Relaxed structures from a DFT study of interstitial H near the interface of amorphous Al2O3 on amorphous In3GaZn2O8

They can include metastable forms and reference structures, such as a clean host or a free molecule. Learned potentials proposed many of the starting structures, and made any amorphous part.

A periodic cell (Al52Ga10HIn30O158Zn20, charge +1), relaxed in r2SCAN:
271
Lattice="11 0 0 0 11 0 0 0 26.1985" pbc="T T T"
O 0.355 10.047 0.21
O 7.541 9.456 0.253
In 8.235 3.507 0.426
O 5.523 7.138 0.627
In 2.555 3.72 0.652
Zn 6.959 0.234 0.82
Zn 3.638 0.316 0.802
O 9.223 5.183 0.999
Ga 5.721 5.247 1.062
In 3.457 7.43 1.124
In 9.396 9.093 1.099
O 5.976 3.177 1.163
O 1.308 7.705 1.171
O 3.846 5.196 1.429
In 0.1 5.989 1.446
Zn 0.051 2.397 1.635
O 9.184 2.227 1.722
O 3.276 9.647 1.748
O 3.293 2.023 1.921
Zn 1.342 9.711 1.969
O 1.029 3.969 2.275
O 5.847 0.105 2.418
O 9.446 7.476 2.417
O 0.863 0.773 2.571
O 8.85 10.517 2.569
Zn 8.457 5.721 2.715
In 5.329 2.109 2.806
O 6.527 5.619 2.757
O 3.937 7.239 3.183
Zn 4.116 5.174 3.431
Ga 10.319 0.082 3.52
Ga 2.339 1.526 3.477
Zn 8.868 2.724 3.545
O 0.567 6.495 3.63
O 0.237 9.426 3.631
In 4.28 9.437 3.584
O 7.161 1.959 3.943
O 9.438 4.503 4.016
Ga 10.191 7.722 4.129
In 7.259 10.693 4.148
O 4.707 3.515 4.214
O 6.157 8.912 4.201
O 3.556 0.362 4.273
In 0.641 4.418 4.332
Zn 2.308 7.109 4.306
O 10.05 1.502 4.61
In 6.411 6.877 4.574
O 2.646 5.277 4.832
O 1.77 2.567 4.887
O 8.537 7.124 5.02
O 2.945 8.708 5.225
Zn 1.178 9.482 5.37
In 6.315 2.872 5.633
O 8.848 10.161 5.563
O 6.844 4.99 5.686
O 10.847 8.093 5.906
Zn 4.302 0.498 6.049
O 6.337 0.483 5.98
In 8.952 5.002 6.063
In 3.148 3.881 6.19
O 0.098 4.83 6.325
O 5.157 6.932 6.277
In 9.158 1.041 6.471
Zn 1.18 1.579 6.518
O 4.516 2.369 6.618
O 8.141 2.952 6.744
In 8.873 8.413 6.847
O 1.216 10.649 6.853
Zn 0.386 6.562 7.071
In 3.881 8.253 7.13
Zn 5.857 5.479 7.321
O 10.626 1.925 7.546
O 4.291 10.299 7.614
O 2.117 2.841 7.728
O 9.361 6.437 7.662
O 1.784 7.756 7.873
O 7.161 8.742 7.995
In 6.421 10.758 7.996
O 4.167 4.721 8.08
Ga 0.935 9.471 8.205
O 8.346 0.55 8.372
In 3.991 2.556 8.7
In 7.772 2.773 8.84
O 10.175 9.168 8.78
O 5.939 1.712 8.903
O 6.826 4.823 8.92
In 0.379 3.033 9.082
Zn 8.63 5.604 9.249
O 4.362 8.036 9.251
O 9.442 3.856 9.692
Zn 2.283 7.508 9.814
O 1.804 9.666 9.835
In 6.553 8.174 9.919
In 3.939 10.122 9.854
O 3.249 1.095 10.004
In 9.279 0.083 10.145
In 4.827 5.209 10.051
O 6.056 10.219 10.206
Ga 10.154 8.054 10.318
O 10.841 1.377 10.411
O 1.836 3.739 10.381
O 8.499 7.207 10.411
Zn 1.481 0.453 10.642
O 0.529 6.914 10.615
O 4.638 3.255 10.721
Zn 5.956 1.628 10.902
O 7.949 1.671 10.858
O 3.2 6.314 11.064
O 6.008 6.501 11.165
O 9.853 9.522 11.497
Ga 3.005 2.748 11.55
In 9.231 2.964 11.814
In 1.424 5.308 11.82
O 3.718 9.548 11.999
Zn 7.866 6.388 12.133
O 2.101 1.291 12.314
In 4.467 7.492 12.293
O 10.832 4.025 12.411
O 7.962 4.539 12.611
O 5.298 1.242 12.673
O 6.231 8.581 12.668
Zn 5.519 10.36 12.749
O 2.887 4.08 12.838
O 9.979 1.433 13.281
Ga 9.908 8.971 13.263
Ga 0.796 1.474 13.542
O 8.692 7.573 13.496
In 2.437 9.504 13.619
O 0.611 8.405 13.728
O 0.911 5.672 14.015
O 3.384 7.583 14.018
Al 10.945 4.24 14.133
Ga 5.873 2.066 14.179
O 5.658 3.917 14.255
Al 7.504 4.226 14.28
Zn 3.826 4.526 14.342
O 7.675 2.432 14.476
O 1.244 10.977 14.536
In 7.114 8.521 14.558
O 0.926 2.897 14.703
O 6.332 10.461 14.666
O 9.394 9.944 14.783
Al 0.749 7.105 14.925
O 9.459 4.488 15.073
In 9.121 1.095 15.189
O 7.282 5.732 15.343
O 2.998 9.429 15.745
O 10.205 7.277 15.845
O 5.235 1.586 15.911
O 4.028 5.806 15.899
Al 8.973 5.987 15.946
Al 3.599 7.677 15.859
O 5.598 7.719 15.946
O 1.888 6.906 16.231
Al 9.753 8.983 16.245
Al 1.751 10.587 16.193
Al 6.13 0.076 16.279
O 3.005 3.553 16.273
Al 1.225 2.65 16.441
Al 5.756 5.893 16.364
O 8.085 8.497 16.635
O 10.4 2.054 16.669
Al 2.369 5.215 16.691
O 7.816 0.409 16.785
O 2.109 1.171 16.836
Al 4.569 2.926 16.894
O 0.24 9.78 16.964
O 0.653 4.295 17.058
O 5.748 4.229 17.178
Al 9.781 3.595 17.348
O 5.466 9.869 17.402
O 8.896 5.198 17.539
Al 6.528 8.309 17.476
O 8.037 2.921 17.775
O 3.743 7.821 17.874
O 6.59 6.454 17.953
Al 7.264 4.488 18.081
Al 7.877 1.275 18.323
O 2.553 10.364 18.326
O 4.27 2.142 18.431
Al 4.05 9.458 18.36
O 2.507 5.335 18.451
Al 2.687 1.258 18.636
Al 0.887 9.702 18.641
O 1.409 2.495 18.842
Al 2.595 7.009 18.944
O 6.444 0.636 19.145
Al 1.082 4.355 19.077
H 8.893 8.74 19.075
O 10.211 3.51 19.162
O 1.169 8.069 19.161
O 6.903 8.591 19.229
O 9.797 9.054 19.297
O 9.23 1.016 19.413
O 0.033 5.761 19.473
Al 10.85 1.857 19.564
O 0.412 0.017 19.717
Al 7.162 6.806 19.685
O 7.462 4.779 19.843
Al 9.407 5.027 19.943
Al 5.106 1.608 19.968
O 8.887 6.806 20.03
Al 10.62 7.405 19.968
O 4.524 9.401 20.132
O 3.375 0.947 20.341
Al 6.384 10.041 20.292
Al 9.543 10.537 20.344
O 3.329 6.857 20.539
O 5.859 6.429 20.842
O 1.816 4.305 20.884
O 5.925 2.875 20.976
O 7.98 10.272 21.072
O 0.436 1.888 21.287
Al 6.093 4.674 21.324
Al 4.77 7.817 21.291
O 5.558 0.414 21.377
Al 3.784 10.573 21.466
Al 0.882 0.179 21.629
O 9.804 4.645 21.627
Al 2.9 5.523 21.618
O 2.076 9.873 21.564
O 0.106 7.467 21.655
O 6.149 8.822 21.925
O 10.344 10.389 21.89
Al 1.366 3.098 22.095
O 4.329 4.61 22.175
Al 6.5 1.704 22.328
Al 1.683 8.177 22.421
Al 0.075 5.752 22.546
O 3.592 8.26 22.61
Al 7.526 9.597 22.645
O 8.166 2.296 22.706
O 7.153 4.878 22.821
O 1.841 6.305 22.796
O 2.773 2.443 22.996
Al 8.793 4.107 22.99
O 0.607 4.042 23.333
O 3.977 10.94 23.29
O 1.04 0.486 23.481
Al 4.132 3.451 23.517
O 8.878 8.844 23.517
O 6.993 0.087 23.563
Al 10.33 9.909 23.551
O 5.577 2.437 23.686
O 9.762 5.859 23.775
Al 2.682 0.911 23.924
O 0.718 8.816 23.886
O 4.939 6.382 24.095
Al 4.102 7.866 24.236
Al 8.555 1.525 24.288
Al 6.495 5.731 24.254
Al 5.393 10.772 24.361
Al 9.168 7.325 24.469
O 9.814 0.301 24.612
O 9.327 3.344 24.614
O 5.352 9.064 24.815
O 7.488 7.063 24.897
Al 0.056 3.827 24.978
O 3.975 3.379 25.299
Al 0.548 0.589 25.371
O 2.774 8.013 25.361
O 2.365 0.615 25.591
Al 5.668 2.587 25.593
O 6.549 4.559 25.573
O 7.447 1.774 25.663
Al 0.99 8.386 25.651
O 5.174 0.757 25.821
O 10.221 7.769 25.798
O 0.454 2.314 25.871
Al 6.503 8.195 25.859
O 0.999 4.941 25.969

A periodic cell (Al52Ga10HIn30O158Zn20, charge +1), relaxed in r2SCAN:
271
Lattice="11 0 0 0 11 0 0 0 26.1985" pbc="T T T"
O 7.55 9.481 0.238
O 0.33 10.061 0.206
In 8.223 3.523 0.42
In 2.556 3.739 0.648
O 5.525 7.163 0.599
Zn 6.955 0.247 0.808
Zn 3.612 0.33 0.77
O 9.226 5.184 1.002
Ga 5.726 5.276 1.05
O 5.982 3.183 1.146
In 3.456 7.451 1.114
In 9.396 9.098 1.09
O 1.306 7.724 1.159
O 3.852 5.214 1.417
In 0.096 6.011 1.424
Zn 0.043 2.415 1.627
O 9.175 2.232 1.708
O 3.272 9.667 1.736
O 3.291 2.028 1.906
Zn 1.337 9.717 1.963
O 1.03 3.983 2.256
O 5.854 0.111 2.414
O 9.45 7.484 2.413
O 0.86 0.787 2.559
O 8.856 10.516 2.573
O 6.528 5.639 2.746
Zn 8.463 5.725 2.719
In 5.335 2.115 2.792
O 3.933 7.254 3.169
Zn 4.126 5.182 3.423
Ga 10.326 0.086 3.516
Ga 2.342 1.53 3.468
Zn 8.87 2.72 3.539
O 0.572 6.503 3.62
O 0.248 9.434 3.635
In 4.281 9.445 3.574
O 7.162 1.959 3.942
O 9.442 4.499 4.012
Ga 10.198 7.728 4.127
In 7.265 10.693 4.147
O 4.713 3.519 4.2
O 6.157 8.916 4.194
O 3.552 0.362 4.271
In 0.647 4.428 4.318
Zn 2.312 7.115 4.304
O 10.045 1.498 4.611
In 6.421 6.884 4.577
O 2.656 5.28 4.823
O 1.769 2.571 4.877
O 8.545 7.123 5.017
O 2.953 8.709 5.231
Zn 1.186 9.484 5.378
In 6.317 2.871 5.63
O 8.845 10.154 5.575
O 6.852 4.988 5.679
O 10.852 8.093 5.907
Zn 4.311 0.489 6.046
O 6.344 0.478 5.985
In 8.96 4.991 6.062
In 3.145 3.882 6.189
O 0.109 4.832 6.313
O 5.168 6.933 6.279
In 9.156 1.034 6.476
Zn 1.179 1.579 6.513
O 4.514 2.365 6.606
O 8.138 2.947 6.75
In 8.879 8.405 6.855
O 1.206 10.649 6.865
Zn 0.392 6.559 7.069
In 3.887 8.247 7.136
Zn 5.867 5.472 7.318
O 10.622 1.943 7.531
O 4.298 10.295 7.619
O 2.12 2.836 7.727
O 9.366 6.425 7.661
O 1.787 7.749 7.881
O 7.171 8.736 8.01
In 6.43 10.75 8.004
O 4.173 4.71 8.068
Ga 0.933 9.462 8.214
O 8.355 0.547 8.39
In 3.997 2.537 8.689
O 10.177 9.152 8.796
O 5.948 1.704 8.908
In 7.785 2.767 8.852
O 6.832 4.812 8.916
In 0.376 3.022 9.081
Zn 8.636 5.596 9.252
O 4.369 8.024 9.256
O 9.448 3.852 9.717
Zn 2.282 7.49 9.826
O 1.804 9.654 9.843
In 6.561 8.16 9.934
In 3.937 10.114 9.859
O 3.233 1.089 10.001
In 4.82 5.197 10.041
In 9.268 0.067 10.174
O 6.059 10.208 10.218
Ga 10.161 8.041 10.338
O 10.83 1.369 10.418
O 1.8 3.726 10.403
O 8.507 7.19 10.424
O 0.534 6.901 10.644
Zn 1.465 0.432 10.656
O 4.626 3.243 10.709
Zn 5.962 1.648 10.908
O 7.958 1.675 10.886
O 3.202 6.287 11.063
O 6.021 6.467 11.163
Ga 2.99 2.716 11.534
O 9.858 9.505 11.523
In 9.273 2.944 11.845
In 1.423 5.291 11.859
O 3.736 9.512 11.988
Zn 7.883 6.365 12.145
O 2.1 1.259 12.319
In 4.489 7.459 12.287
O 10.806 4.063 12.507
O 6.264 8.556 12.649
O 5.297 1.209 12.657
O 7.99 4.524 12.661
Zn 5.546 10.33 12.687
O 2.874 4.036 12.829
O 10.022 1.409 13.312
Ga 9.937 8.932 13.29
O 8.715 7.533 13.515
Ga 0.845 1.428 13.602
In 2.462 9.467 13.617
O 0.634 8.355 13.737
O 3.393 7.532 13.991
O 0.984 5.627 14.109
Ga 5.878 1.978 14.187
O 5.614 3.84 14.231
Al 10.997 4.208 14.234
Al 7.399 4.165 14.263
Zn 3.775 4.424 14.37
O 7.68 2.402 14.489
In 7.158 8.543 14.543
O 6.369 10.479 14.635
O 1.298 10.924 14.566
O 0.969 2.846 14.758
O 9.396 9.898 14.808
Al 0.782 7.088 14.972
In 9.161 1.073 15.209
O 9.588 4.413 15.316
O 7.313 5.614 15.376
O 3.086 9.393 15.709
Al 3.654 7.643 15.818
O 5.239 1.543 15.919
O 4.039 5.766 15.869
O 10.23 7.243 15.875
O 5.643 7.661 15.874
Al 8.979 5.977 16.007
Al 1.834 10.526 16.238
Al 6.163 0.055 16.267
O 3.023 3.528 16.279
Al 5.755 5.825 16.339
O 1.945 6.926 16.264
Al 9.772 8.949 16.288
Al 1.262 2.627 16.52
O 8.095 8.415 16.64
O 10.43 2.03 16.716
Al 2.387 5.206 16.68
O 7.848 0.38 16.774
O 2.115 1.132 16.859
Al 4.547 2.852 16.928
O 0.292 9.722 16.934
O 0.694 4.326 17.046
Al 9.797 3.632 17.232
O 5.73 4.162 17.187
Al 6.503 8.258 17.443
O 5.509 9.842 17.363
O 8.893 5.226 17.639
O 8.058 2.904 17.769
O 6.55 6.389 17.921
O 3.93 7.759 17.852
Al 7.25 4.445 18.077
O 2.607 10.278 18.228
Al 7.92 1.247 18.31
Al 4.104 9.422 18.335
O 4.233 2.048 18.444
O 2.56 5.314 18.446
Al 0.874 9.653 18.645
Al 2.594 1.16 18.686
O 1.45 2.57 18.773
Al 2.789 6.965 18.923
Al 1.085 4.386 19.032
O 6.475 0.62 19.136
O 10.228 3.526 19.108
O 1.427 8.046 19.141
O 6.76 8.51 19.218
O 9.316 0.904 19.343
O 10.168 9.043 19.293
O 10.995 5.826 19.377
H 8.871 7.809 19.448
Al 10.882 1.867 19.473
O 0.725 0.188 19.562
Al 7.01 6.74 19.649
O 7.476 4.831 19.832
Al 9.412 5.044 19.802
Al 10.907 7.479 19.915
Al 5.095 1.574 19.958
O 8.783 6.979 19.963
O 4.509 9.392 20.136
Al 9.509 10.389 20.25
Al 6.364 10.003 20.267
O 3.343 0.93 20.388
O 3.39 6.818 20.566
O 1.766 4.364 20.881
O 5.834 6.386 20.896
O 5.923 2.865 20.957
O 7.977 10.173 21.012
O 0.416 1.927 21.229
Al 4.778 7.806 21.331
O 5.567 0.394 21.357
Al 6.058 4.643 21.373
Al 0.928 0.216 21.469
O 9.756 4.765 21.535
O 2.064 9.852 21.544
Al 3.777 10.538 21.466
Al 2.898 5.519 21.644
O 0.155 7.462 21.627
O 10.39 10.421 21.747
O 6.147 8.805 21.948
Al 1.329 3.117 22.063
O 4.305 4.57 22.195
Al 6.506 1.692 22.312
Al 1.7 8.191 22.436
Al 0.073 5.774 22.506
O 3.589 8.291 22.616
Al 7.537 9.596 22.631
O 8.167 2.325 22.674
O 7.145 4.879 22.828
O 1.848 6.311 22.82
Al 8.809 4.162 22.944
O 2.708 2.446 23.007
O 0.529 4.052 23.285
O 3.962 10.95 23.275
O 0.991 0.442 23.419
Al 10.413 10.02 23.446
O 6.987 0.097 23.52
Al 4.102 3.409 23.522
O 8.945 8.914 23.468
O 5.561 2.414 23.671
O 9.752 5.905 23.724
Al 2.623 0.878 23.878
O 0.713 8.828 23.868
O 4.955 6.422 24.05
Al 6.508 5.768 24.247
Al 4.108 7.894 24.24
Al 8.57 1.585 24.265
Al 5.388 10.801 24.337
Al 9.194 7.391 24.42
O 9.812 0.347 24.57
O 9.31 3.387 24.593
O 7.503 7.124 24.845
O 5.347 9.098 24.813
Al 0.044 3.844 24.959
O 3.977 3.38 25.299
Al 0.512 0.603 25.375
O 2.77 8.033 25.352
O 2.329 0.609 25.553
O 7.442 1.795 25.634
Al 5.664 2.583 25.586
O 6.553 4.609 25.578
Al 0.978 8.403 25.634
O 5.169 0.764 25.814
O 10.224 7.764 25.791
Al 6.511 8.226 25.838
O 0.433 2.33 25.854
O 1.001 4.951 25.943

A periodic cell (Al52Ga10HIn30O158Zn20, net moment 1 μB), relaxed in r2SCAN:
271
Lattice="11 0 0 0 11 0 0 0 26.1985" pbc="T T T"
O 7.554 9.485 0.225
O 0.334 10.064 0.193
In 8.208 3.531 0.427
In 2.553 3.738 0.65
O 5.514 7.164 0.577
Zn 3.619 0.333 0.772
Zn 6.983 0.258 0.818
O 9.225 5.194 0.98
Ga 5.718 5.278 1.043
O 5.977 3.181 1.137
In 3.447 7.454 1.112
O 1.297 7.725 1.148
In 9.397 9.097 1.092
O 3.846 5.217 1.407
In 0.099 6.003 1.432
Zn 0.035 2.407 1.631
O 9.165 2.237 1.702
O 3.268 9.666 1.726
O 3.284 2.03 1.897
Zn 1.334 9.723 1.962
O 1.021 3.982 2.248
O 5.854 0.118 2.394
O 9.448 7.482 2.407
O 0.854 0.782 2.557
O 8.851 10.527 2.556
O 6.529 5.639 2.726
Zn 8.463 5.726 2.709
In 5.327 2.115 2.793
O 3.924 7.254 3.162
Zn 4.128 5.192 3.423
Ga 10.315 0.079 3.528
Ga 2.337 1.527 3.466
Zn 8.865 2.723 3.539
O 0.57 6.5 3.612
O 0.241 9.43 3.628
In 4.275 9.443 3.573
O 7.157 1.96 3.937
O 9.439 4.505 4
Ga 10.196 7.723 4.126
In 7.258 10.696 4.144
O 4.714 3.527 4.192
O 6.162 8.913 4.164
O 3.565 0.371 4.258
In 0.644 4.423 4.319
Zn 2.308 7.116 4.313
O 10.046 1.508 4.604
In 6.424 6.885 4.575
O 2.649 5.279 4.814
O 1.77 2.571 4.874
O 8.547 7.125 5.014
O 2.954 8.713 5.226
Zn 1.183 9.482 5.375
In 6.315 2.874 5.629
O 8.86 10.158 5.552
O 6.849 4.991 5.673
O 10.858 8.087 5.903
Zn 4.309 0.488 6.045
O 6.344 0.474 5.983
In 8.957 4.995 6.059
In 3.147 3.891 6.19
O 0.104 4.828 6.313
O 5.168 6.942 6.276
In 9.152 1.037 6.472
Zn 1.188 1.574 6.511
O 4.511 2.364 6.601
O 8.142 2.951 6.745
In 8.883 8.413 6.854
O 1.22 10.644 6.863
Zn 0.39 6.555 7.078
In 3.883 8.25 7.143
Zn 5.869 5.483 7.316
O 10.63 1.917 7.536
O 4.295 10.303 7.63
O 2.118 2.842 7.725
O 9.366 6.43 7.659
O 1.785 7.746 7.889
O 7.171 8.749 8.01
In 6.426 10.758 8.011
O 4.175 4.711 8.065
Ga 0.932 9.461 8.215
O 8.351 0.558 8.391
In 3.996 2.541 8.686
In 7.785 2.772 8.849
O 10.176 9.152 8.8
O 5.942 1.706 8.913
O 6.835 4.817 8.916
In 0.373 3.026 9.069
Zn 8.637 5.604 9.251
O 4.364 8.027 9.266
O 9.454 3.861 9.717
Zn 2.292 7.486 9.831
O 1.798 9.664 9.847
In 6.564 8.159 9.931
In 3.927 10.126 9.861
O 3.213 1.109 10.014
In 4.833 5.202 10.037
In 9.251 0.065 10.185
Ga 10.172 8.041 10.343
O 6.05 10.207 10.253
O 10.804 1.391 10.439
O 1.79 3.713 10.409
O 8.517 7.189 10.437
Zn 1.434 0.431 10.655
O 4.625 3.251 10.713
O 0.55 6.904 10.662
Zn 5.967 1.692 10.919
O 7.953 1.692 10.895
O 3.209 6.277 11.075
O 6.03 6.465 11.179
Ga 2.986 2.689 11.521
O 9.88 9.499 11.542
In 9.296 2.954 11.829
In 1.435 5.279 11.854
O 3.734 9.505 11.989
Zn 7.885 6.358 12.15
O 2.091 1.234 12.325
In 4.494 7.46 12.29
O 10.794 4.111 12.531
Zn 5.57 10.333 12.615
O 5.288 1.207 12.658
O 7.984 4.512 12.669
O 6.269 8.557 12.663
O 2.857 4 12.831
O 10.02 1.424 13.324
Ga 9.945 8.908 13.297
O 8.716 7.514 13.542
Ga 0.842 1.414 13.609
In 2.463 9.464 13.616
O 0.641 8.333 13.76
O 3.397 7.534 14
Ga 5.876 1.947 14.197
O 5.597 3.816 14.242
O 1.041 5.594 14.187
Al 7.374 4.149 14.258
Al 0.012 4.203 14.255
Zn 3.763 4.412 14.361
O 7.67 2.396 14.516
In 7.162 8.563 14.543
O 6.386 10.505 14.636
O 1.289 10.909 14.574
O 0.968 2.827 14.77
O 9.4 9.889 14.812
Al 0.796 7.078 15
In 9.161 1.069 15.212
O 9.607 4.407 15.343
O 7.311 5.586 15.388
O 3.096 9.396 15.718
Al 3.661 7.645 15.819
O 5.236 1.535 15.938
O 4.037 5.761 15.864
O 10.237 7.234 15.895
O 5.649 7.655 15.875
Al 8.978 5.971 16.007
Al 1.835 10.518 16.239
Al 6.172 0.054 16.275
O 3.02 3.521 16.287
Al 5.751 5.818 16.338
O 1.957 6.943 16.299
Al 9.776 8.941 16.292
Al 1.264 2.62 16.531
O 8.098 8.41 16.647
O 10.431 2.023 16.733
Al 2.385 5.205 16.672
O 7.857 0.374 16.787
O 2.115 1.123 16.866
Al 4.543 2.848 16.933
O 0.295 9.717 16.941
O 0.698 4.322 17.056
Al 9.8 3.634 17.227
O 5.722 4.16 17.2
Al 6.504 8.25 17.442
O 5.516 9.837 17.364
O 8.893 5.228 17.649
O 8.056 2.905 17.772
O 6.55 6.384 17.922
O 3.946 7.756 17.859
Al 7.248 4.446 18.075
O 2.612 10.273 18.238
Al 7.921 1.249 18.315
Al 4.11 9.42 18.333
O 2.564 5.31 18.444
O 4.229 2.045 18.452
Al 2.591 1.154 18.693
Al 0.878 9.652 18.65
O 1.452 2.569 18.775
Al 2.789 6.963 18.913
Al 1.087 4.386 19.026
O 6.474 0.62 19.136
O 10.229 3.525 19.108
O 1.428 8.044 19.143
O 6.761 8.506 19.218
O 9.315 0.906 19.35
O 10.171 9.044 19.297
O 10.996 5.826 19.373
H 8.868 7.807 19.439
Al 10.881 1.868 19.469
O 0.729 0.192 19.56
Al 7.009 6.737 19.648
O 7.474 4.829 19.833
Al 9.411 5.044 19.791
Al 10.906 7.478 19.912
Al 5.093 1.57 19.961
O 8.783 6.979 19.958
O 4.51 9.391 20.134
Al 6.362 9.999 20.265
Al 9.507 10.389 20.252
O 3.339 0.927 20.395
O 3.388 6.818 20.562
O 1.763 4.364 20.878
O 5.83 6.382 20.891
O 5.925 2.861 20.955
O 7.975 10.171 21.01
O 0.413 1.929 21.227
Al 4.776 7.802 21.329
O 5.565 0.39 21.354
Al 6.059 4.639 21.367
Al 0.929 0.22 21.472
O 9.754 4.768 21.527
O 2.059 9.85 21.536
Al 3.773 10.531 21.467
Al 2.896 5.519 21.638
O 0.152 7.462 21.624
O 10.389 10.425 21.747
O 6.148 8.799 21.943
Al 1.324 3.12 22.062
O 4.303 4.566 22.184
Al 6.509 1.686 22.314
Al 1.698 8.194 22.432
Al 0.071 5.776 22.502
O 3.587 8.3 22.61
Al 7.531 9.596 22.63
O 8.168 2.326 22.67
O 7.143 4.882 22.821
O 1.847 6.313 22.813
Al 8.809 4.171 22.939
O 2.706 2.451 23.002
O 0.523 4.056 23.282
O 3.958 10.952 23.271
O 0.997 0.446 23.411
Al 10.409 10.02 23.445
O 6.977 0.096 23.51
Al 4.102 3.411 23.517
O 8.942 8.916 23.461
O 5.559 2.416 23.663
O 9.743 5.91 23.713
Al 2.625 0.886 23.878
O 0.711 8.831 23.86
O 4.951 6.426 24.019
Al 6.501 5.771 24.239
Al 4.106 7.896 24.235
Al 8.584 1.606 24.267
Al 5.385 10.803 24.336
Al 9.187 7.393 24.417
O 9.814 0.355 24.56
O 9.308 3.395 24.585
O 7.495 7.128 24.835
O 5.345 9.099 24.804
Al 0.041 3.848 24.961
O 3.974 3.383 25.29
O 2.765 8.033 25.341
Al 0.514 0.606 25.374
O 2.331 0.619 25.551
O 7.444 1.8 25.625
Al 5.66 2.582 25.581
O 6.543 4.611 25.566
Al 0.973 8.405 25.63
O 5.165 0.769 25.804
O 0.422 2.33 25.848
O 10.219 7.774 25.778
Al 6.509 8.232 25.835
O 1.002 4.954 25.936
